Relaxed point defects in ZnS (R3m)

Each is one defect in a periodic cell, named by the atoms that it adds and removes. Nearby atoms may have rearranged, and its site needn't be the most stable one. Unless it was free, the lattice is the bulk crystal's, which may come from another functional.

C in place of one S atom (CS34Zn35, charge +4), loosely relaxed in r2SCAN:
70
Lattice="-7.6141 -6.594 0 1.9035 -9.8911 0 0 -2.198 15.6014" pbc="T T T"
Zn -3.775 -13.229 0.013
Zn -1.909 -9.919 0.029
Zn -3.815 -6.615 0.028
Zn -0.054 -6.635 0.009
Zn -1.917 -3.309 0.042
Zn -0.029 -0.052 0.068
S -3.79 -13.201 2.348
S -5.714 -9.914 2.305
S -1.922 -9.905 2.326
S -3.802 -6.611 2.33
S -0.028 -6.597 2.343
S -1.907 -3.322 2.336
S -5.72 -16.53 2.416
Zn -5.719 -14.289 2.814
Zn -3.819 -10.989 3.084
Zn -0.072 -11.04 3.088
Zn -5.65 -7.748 3.081
Zn -1.922 -7.726 3.092
Zn -3.789 -4.437 3.094
Zn 0.007 -4.387 3.084
S -3.795 -10.963 5.414
S -0.051 -11.017 5.443
S -5.664 -7.731 5.442
S -1.928 -7.717 5.422
S -3.75 -4.428 5.422
S 0.025 -4.367 5.414
Zn -5.712 -16.547 5.601
S -5.689 -14.302 5.821
Zn -3.622 -13.106 6.137
Zn -0.141 -6.517 6.125
Zn -5.698 -9.918 6.192
Zn -1.916 -9.874 6.2
Zn -3.8 -6.595 6.184
Zn -1.875 -3.313 6.181
Zn -5.681 -14.106 8.176
S -3.646 -13.083 8.508
S -5.736 -9.885 8.544
S -3.806 -6.562 8.539
S -0.1 -6.464 8.499
S -1.861 -3.282 8.538
S -1.899 -9.829 8.555
Zn -1.851 -14.293 9.34
Zn -3.822 -10.945 9.33
Zn -1.88 -7.652 9.346
Zn 0.009 -4.346 9.405
Zn -0.421 -11.218 9.501
Zn -5.292 -7.918 9.502
C -5.743 -14.844 10.008
S -5.804 -14.525 11.518
S -1.871 -14.341 11.669
S -3.805 -10.989 11.667
S -0.066 -11.032 11.728
S -5.688 -7.754 11.72
S -1.945 -7.716 11.671
S 0.034 -4.375 11.713
Zn 0.003 -13.236 12.531
Zn -5.67 -9.957 12.587
Zn -1.942 -9.861 12.552
Zn -3.833 -6.608 12.551
Zn -5.726 -17 12.674
Zn -3.35 -12.96 12.656
Zn -0.454 -6.355 12.673
S -3.828 -13.229 14.819
S -0.009 -13.214 14.828
S -1.929 -9.927 14.829
S -3.795 -6.623 14.831
S 0.005 -6.628 14.84
S -5.719 -16.515 14.86
S -5.728 -9.891 14.859
Zn -5.714 -12.077 15.599

C in place of one S atom (CS34Zn35, charge -1, atomic moments summing to 0.7 μB), relaxed in r2SCAN:
70
Lattice="-7.6141 -6.594 0 1.9035 -9.8911 0 0 -2.198 15.6014" pbc="T T T"
Zn -5.645 -16.106 0
S -5.711 -16.468 2.35
S -3.833 -13.214 2.28
S -5.726 -9.885 2.32
S -1.923 -9.903 2.319
S -3.803 -6.593 2.329
S -0.006 -6.605 2.283
S -1.908 -3.29 2.325
Zn -5.73 -14.271 3.123
Zn -3.825 -11.022 3.069
Zn -0.002 -10.981 3.09
Zn -5.712 -7.689 3.096
Zn -1.887 -7.693 3.088
Zn -3.829 -4.387 3.085
Zn -0.007 -4.425 3.082
S -3.805 -10.998 5.431
S 0.002 -10.992 5.444
S -5.708 -7.695 5.446
S -1.906 -7.697 5.447
S -3.811 -4.395 5.441
S -0.002 -4.398 5.443
S -5.707 -14.283 5.466
Zn -5.712 -16.484 6.232
Zn -3.806 -13.184 6.248
Zn -5.708 -9.895 6.228
Zn -1.906 -9.895 6.232
Zn -3.811 -6.591 6.235
Zn -0.007 -6.591 6.238
Zn -1.908 -3.296 6.236
S -5.709 -16.485 8.566
S -3.81 -13.185 8.587
S -5.714 -9.886 8.573
S -1.901 -9.894 8.578
S -3.814 -6.593 8.58
S -0.004 -6.587 8.577
S -1.9 -3.286 8.58
Zn -5.715 -14.297 9.385
Zn -1.898 -14.283 9.387
Zn -3.809 -10.986 9.386
Zn 0.016 -10.981 9.407
Zn -5.718 -7.691 9.405
Zn -1.905 -7.695 9.381
Zn 0.003 -4.394 9.392
S -5.706 -14.283 11.701
S -1.893 -14.272 11.717
S -3.808 -10.986 11.716
S 0.051 -10.958 11.731
S -5.74 -7.657 11.725
S -1.897 -7.694 11.71
S 0.005 -4.385 11.723
Zn -3.823 -13.189 12.517
Zn 0.004 -13.151 12.519
Zn -1.883 -9.906 12.499
Zn -5.704 -9.847 12.512
Zn -3.816 -6.599 12.487
Zn 0.016 -6.587 12.512
Zn -5.706 -16.399 12.802
C -5.758 -16.455 14.772
S -3.862 -13.307 14.841
S 0.081 -13.101 14.849
S -1.91 -9.935 14.825
S -5.739 -9.842 14.841
S -0.005 -6.656 14.835
S -3.786 -6.58 14.818
Zn 0.207 -9.016 15.446
Zn -4.022 -15.685 15.467
Zn -1.938 -12.159 15.56
Zn -5.732 -12.081 15.561
Zn -3.784 -8.79 15.573
Zn -1.868 -5.451 15.575

C in place of one S atom (CS34Zn35, charge +1, atomic moments summing to 0.6 μB), relaxed in r2SCAN:
70
Lattice="-7.6141 -6.594 0 1.9035 -9.8911 0 0 -2.198 15.6014" pbc="T T T"
Zn -5.728 -9.87 0.016
Zn -3.828 -6.583 0.045
Zn -0.003 -6.589 0.045
Zn -3.827 -13.192 0.065
S -5.712 -16.49 2.31
S -5.716 -9.883 2.34
S -1.936 -9.885 2.305
S -1.918 -3.314 2.319
S -3.834 -13.222 2.4
S -3.828 -6.593 2.373
S 0.008 -6.62 2.376
Zn -0.018 -10.984 3.011
Zn -3.812 -11.005 3.102
Zn -1.918 -7.7 3.118
Zn 0.004 -4.406 3.09
Zn -5.73 -14.349 3.212
Zn -5.737 -7.698 3.152
Zn -3.806 -4.399 3.16
S -0.053 -10.947 5.316
S -3.802 -11.038 5.44
S 0.036 -4.424 5.428
S -5.756 -7.709 5.486
S -1.933 -7.689 5.465
S -3.763 -4.388 5.529
S -5.727 -14.429 5.586
Zn -1.846 -3.206 6.065
Zn -3.834 -13.233 6.175
Zn -5.671 -9.911 6.224
Zn -1.919 -9.9 6.172
Zn -3.854 -6.608 6.214
Zn 0 -6.615 6.189
Zn -5.831 -16.659 6.486
C 1.752 -10.969 8.311
S -1.076 -2.616 8.288
S -1.844 -9.834 8.54
S -3.815 -13.202 8.567
S -5.475 -10.016 8.563
S -3.972 -6.683 8.569
S -0.147 -6.499 8.564
Zn -6.008 -7.833 9.283
Zn -3.622 -11.004 9.445
Zn -2.031 -7.67 9.402
Zn 0.165 -4.305 9.355
Zn -5.815 -13.698 9.529
Zn 0.079 -10.559 9.479
Zn -2.395 -14.624 9.588
S -5.733 -7.677 11.639
S -5.725 -14.259 11.717
S -3.781 -10.979 11.746
S 0.002 -10.925 11.725
S -1.925 -7.661 11.714
S 0.017 -4.376 11.67
S -1.914 -14.283 11.75
Zn -5.68 -16.496 12.526
Zn 0.035 -13.153 12.455
Zn -5.703 -9.851 12.492
Zn -1.911 -9.839 12.542
Zn -3.85 -6.619 12.529
Zn -0.037 -6.558 12.526
Zn -3.816 -13.156 12.559
S -5.717 -16.467 14.829
S -0.014 -13.174 14.78
S -5.714 -9.878 14.811
S -1.91 -9.863 14.849
S -3.84 -6.593 14.84
S -0.014 -6.588 14.837
S -3.825 -13.196 14.857
Zn -1.917 -12.07 15.586
Zn 1.894 -12.078 15.587
Zn -1.932 -5.485 15.588

C in place of one S atom (CS34Zn35, charge +3, atomic moments summing to 0.6 μB), loosely relaxed in r2SCAN:
70
Lattice="-7.6141 -6.594 0 1.9035 -9.8911 0 0 -2.198 15.6014" pbc="T T T"
Zn 1.871 -9.91 0.108
Zn -3.84 -6.612 0.063
Zn -0.058 -6.636 0.057
Zn -1.927 -3.304 0.069
S -3.829 -13.193 2.341
S -5.731 -9.911 2.302
S -1.948 -9.92 2.285
S -5.741 -16.508 2.399
S -3.838 -6.62 2.371
S -0.038 -6.613 2.364
S -1.924 -3.312 2.372
Zn -5.748 -14.305 3.089
Zn -3.833 -10.983 3.086
Zn -0.053 -11.002 3.1
Zn -5.732 -7.733 3.112
Zn -1.936 -7.737 3.1
Zn -3.819 -4.427 3.095
Zn -0.008 -4.411 3.099
S -0.032 -10.999 5.448
S -1.932 -7.708 5.45
S -0.019 -4.404 5.446
S -5.768 -14.316 5.472
S -3.826 -10.971 5.46
S -5.737 -7.72 5.462
S -3.802 -4.426 5.475
Zn -3.836 -13.201 5.72
Zn -5.737 -16.525 6.179
Zn -5.753 -9.904 6.201
Zn -1.909 -9.888 6.19
Zn -3.843 -6.634 6.194
Zn -0.055 -6.583 6.173
Zn -1.907 -3.288 6.188
S -5.762 -16.535 8.569
S -5.724 -9.871 8.562
S -1.879 -9.896 8.554
S -3.858 -6.617 8.561
S -0.092 -6.547 8.565
S -1.854 -3.29 8.553
S -3.638 -13.186 8.949
Zn -6.066 -14.454 9.297
Zn -1.955 -7.705 9.331
Zn -0.03 -11.038 9.39
Zn -5.756 -7.678 9.378
Zn 0.035 -4.372 9.388
Zn -3.804 -10.526 9.532
Zn -3.407 -4.61 9.52
C -4.51 -13.616 10.252
S -0.027 -10.98 11.711
S -5.706 -7.669 11.707
S -1.904 -7.725 11.679
S 0.058 -4.371 11.714
S -1.76 -14.361 11.777
S -3.781 -10.893 11.77
Zn -3.694 -13.166 12.24
Zn 0.057 -13.159 12.58
Zn -5.686 -9.865 12.592
Zn -1.865 -9.856 12.612
Zn -3.808 -6.652 12.588
Zn -5.722 -16.981 12.722
Zn -0.467 -6.325 12.708
S -3.88 -13.247 14.598
S -5.734 -16.492 14.889
S -0.008 -13.2 14.866
S -5.748 -9.884 14.868
S -1.939 -9.915 14.876
S -3.812 -6.621 14.87
S -0.012 -6.628 14.866
Zn -1.989 -12.152 15.548
Zn -3.803 -15.368 15.596
Zn -5.689 -12.1 15.577
